Relaxed surfaces of TaCo3Ga2 (P-3m1)

Miller indices refer to the conventional cell with roughly a = 4.2 Å, c = 5.1 Å. A slab's termination, or an adsorbate's site, needn't be the most stable one. Unless it was free, the lattice is the bulk crystal's, which may come from another functional.

A (0001) slab (12 Co, 8 Ga and 4 Ta atoms, net moment 6.2 μB), relaxed in r2SCAN:
24
Lattice="4.1257 0 0 0 7.1459 0 0 0 25.0853" pbc="T T F"
Co 0 7.095 7.652
Ga 2.063 5.906 8.312
Ga 0 2.37 8.374
Co 2.063 1.16 9.15
Co 0 4.745 9.2
Ta 2.063 3.567 9.871
Ta 0 7.141 10.011
Co 0 2.395 10.887
Co 2.063 5.952 10.869
Ga 2.063 1.209 11.674
Ga 0 4.754 11.668
Co 2.063 3.629 12.485
Co 0 7.09 12.601
Ga 0 2.364 13.411
Ga 2.063 5.965 13.418
Co 2.063 1.178 14.199
Co 0 4.767 14.216
Ta 2.063 3.578 15.074
Ta 0 0.006 15.214
Co 0 2.413 15.935
Co 2.063 5.973 15.885
Ga 2.063 1.203 16.711
Ga 0 4.812 16.773
Co 2.063 3.624 17.434

A (0001) slab with O added as an adsorbate (24 Co, 16 Ga, 1 O and 8 Ta atoms, net moment 13.9 μB), relaxed in r2SCAN with the first 26 atoms held:
49
Lattice="4.1257 7.1459 0 -4.1257 7.1459 0 0 0 25.0853" pbc="T T F"
Co 0 7.095 6.402
Co 0 14.241 6.402
Ga 0 2.37 7.124
Ga -2.063 5.906 7.062
Ga 2.063 5.906 7.062
Ga 0 9.516 7.124
Co -2.063 8.306 7.9
Co 2.063 8.306 7.9
Co 0 4.745 7.95
Co 0 11.891 7.95
Ta -2.063 10.713 8.621
Ta 2.063 10.713 8.621
Ta 0 7.141 8.761
Ta 0 14.286 8.761
Co 0 2.395 9.637
Co -2.063 5.952 9.619
Co 2.063 5.952 9.619
Co 0 9.541 9.637
Ga 0 4.754 10.418
Ga -2.063 8.355 10.424
Ga 2.063 8.355 10.424
Ga 0 11.9 10.418
Co -2.063 3.629 11.235
Co 2.063 3.629 11.235
Co 0 7.09 11.351
Co 0 14.236 11.351
Ga 0 2.377 12.143
Ga -2.068 5.951 12.152
Ga 2.068 5.951 12.152
Ga 0 9.524 12.154
Co -2.057 8.326 12.92
Co 2.057 8.326 12.92
Co 0 4.76 12.979
Co 0 11.909 13.001
Ta 0 0.028 13.901
Ta -2.051 10.716 13.868
Ta 2.051 10.716 13.868
Ta 0 7.143 13.971
Co 0 2.405 14.629
Co -2.05 5.954 14.582
Co 2.05 5.954 14.582
Co 0 9.508 14.637
Ga 0 4.722 15.509
Ga -2.098 8.305 15.454
Ga 2.098 8.305 15.454
Ga 0 12.259 15.557
Co -1.714 10.606 16.31
Co 1.714 10.606 16.31
O 0 11.096 17.036

A (0001) slab with O added as an adsorbate (24 Co, 16 Ga, 1 O and 8 Ta atoms, net moment 14.3 μB), relaxed in r2SCAN with the first 26 atoms held:
49
Lattice="4.1257 7.1459 0 -4.1257 7.1459 0 0 0 25.0853" pbc="T T F"
Co 0 7.095 6.402
Co 0 14.241 6.402
Ga 0 2.37 7.124
Ga -2.063 5.906 7.062
Ga 2.063 5.906 7.062
Ga 0 9.516 7.124
Co -2.063 8.306 7.9
Co 2.063 8.306 7.9
Co 0 4.745 7.95
Co 0 11.891 7.95
Ta -2.063 10.713 8.621
Ta 2.063 10.713 8.621
Ta 0 7.141 8.761
Ta 0 14.286 8.761
Co 0 2.395 9.637
Co -2.063 5.952 9.619
Co 2.063 5.952 9.619
Co 0 9.541 9.637
Ga 0 4.754 10.418
Ga -2.063 8.355 10.424
Ga 2.063 8.355 10.424
Ga 0 11.9 10.418
Co -2.063 3.629 11.235
Co 2.063 3.629 11.235
Co 0 7.09 11.351
Co 0 14.236 11.351
Ga 0 9.517 12.133
Ga 0 2.362 12.196
Ga -2.06 5.953 12.152
Ga 2.06 5.953 12.152
Co -2.064 8.316 12.924
Co 2.064 8.316 12.924
Co 0 4.759 13.005
Co 0 11.911 12.996
Ta -2.063 10.711 13.821
Ta 2.063 10.711 13.821
Ta 0 7.162 13.893
Ta 0 0.009 14.006
Co -2.075 5.938 14.593
Co 2.075 5.938 14.593
Co 0 9.536 14.632
Co 0 2.421 14.906
Ga -2.003 8.294 15.449
Ga 2.003 8.294 15.449
Ga 0 5.108 15.545
Ga 0 11.86 15.514
Co -1.895 3.565 16.229
Co 1.895 3.565 16.229
O 0 3.593 16.716

A (0001) slab with O added as an adsorbate (24 Co, 16 Ga, 1 O and 8 Ta atoms, net moment 14.3 μB), relaxed in r2SCAN with the first 26 atoms held:
49
Lattice="4.1257 7.1459 0 -4.1257 7.1459 0 0 0 25.0853" pbc="T T F"
Co 0 7.095 6.402
Co 0 14.241 6.402
Ga 0 2.37 7.124
Ga -2.063 5.906 7.062
Ga 2.063 5.906 7.062
Ga 0 9.516 7.124
Co -2.063 8.306 7.9
Co 2.063 8.306 7.9
Co 0 4.745 7.95
Co 0 11.891 7.95
Ta -2.063 10.713 8.621
Ta 2.063 10.713 8.621
Ta 0 7.141 8.761
Ta 0 14.286 8.761
Co 0 2.395 9.637
Co -2.063 5.952 9.619
Co 2.063 5.952 9.619
Co 0 9.541 9.637
Ga 0 4.754 10.418
Ga -2.063 8.355 10.424
Ga 2.063 8.355 10.424
Ga 0 11.9 10.418
Co -2.063 3.629 11.235
Co 2.063 3.629 11.235
Co 0 7.09 11.351
Co 0 14.236 11.351
Ga -2.072 5.967 12.15
Ga 2.072 5.967 12.15
Ga 0 2.337 12.154
Ga 0 9.501 12.155
Co 0 4.745 12.943
Co 0 11.927 12.95
Co -2.063 8.309 12.991
Co 2.063 8.309 12.991
Ta -2.043 10.72 13.79
Ta 2.043 10.72 13.79
Ta 0 7.124 13.947
Ta 0 0.007 14.042
Co -2.064 5.911 14.607
Co 2.064 5.911 14.607
Co 0 2.562 14.67
Co 0 9.556 14.717
Ga 0 4.861 15.521
Ga 0 11.94 15.494
Ga -1.964 8.288 15.571
Ga 1.964 8.288 15.571
O 0 1.001 15.772
Co -2.055 10.729 16.23
Co 2.055 10.729 16.23

A (0001) slab (24 Co, 16 Ga and 8 Ta atoms, net moment 13.8 μB), relaxed in r2SCAN with the first 26 atoms held:
48
Lattice="4.1257 7.1459 0 -4.1257 7.1459 0 0 0 25.0853" pbc="T T F"
Co 0 7.095 6.402
Co 0 14.241 6.402
Ga 0 2.37 7.124
Ga -2.063 5.906 7.062
Ga 2.063 5.906 7.062
Ga 0 9.516 7.124
Co -2.063 8.306 7.9
Co 2.063 8.306 7.9
Co 0 4.745 7.95
Co 0 11.891 7.95
Ta -2.063 10.713 8.621
Ta 2.063 10.713 8.621
Ta 0 7.141 8.761
Ta 0 14.286 8.761
Co 0 2.395 9.637
Co -2.063 5.952 9.619
Co 2.063 5.952 9.619
Co 0 9.541 9.637
Ga 0 4.754 10.418
Ga -2.063 8.355 10.424
Ga 2.063 8.355 10.424
Ga 0 11.9 10.418
Co -2.063 3.629 11.235
Co 2.063 3.629 11.235
Co 0 7.09 11.351
Co 0 14.236 11.351
Ga 0 2.361 12.16
Ga -2.064 5.964 12.155
Ga 2.064 5.964 12.155
Ga 0 9.507 12.16
Co -2.063 8.321 12.947
Co 2.063 8.321 12.947
Co 0 4.767 12.971
Co 0 11.911 12.972
Ta -2.063 3.576 13.807
Ta 2.063 3.576 13.807
Ta 0 0.003 13.966
Ta 0 7.151 13.965
Co -2.063 5.95 14.628
Co 2.063 5.95 14.628
Co 0 2.421 14.705
Co 0 9.567 14.706
Ga 0 4.817 15.518
Ga -2.061 8.314 15.478
Ga 2.061 8.314 15.478
Ga 0 11.963 15.521
Co -2.059 10.699 16.228
Co 2.059 10.699 16.228
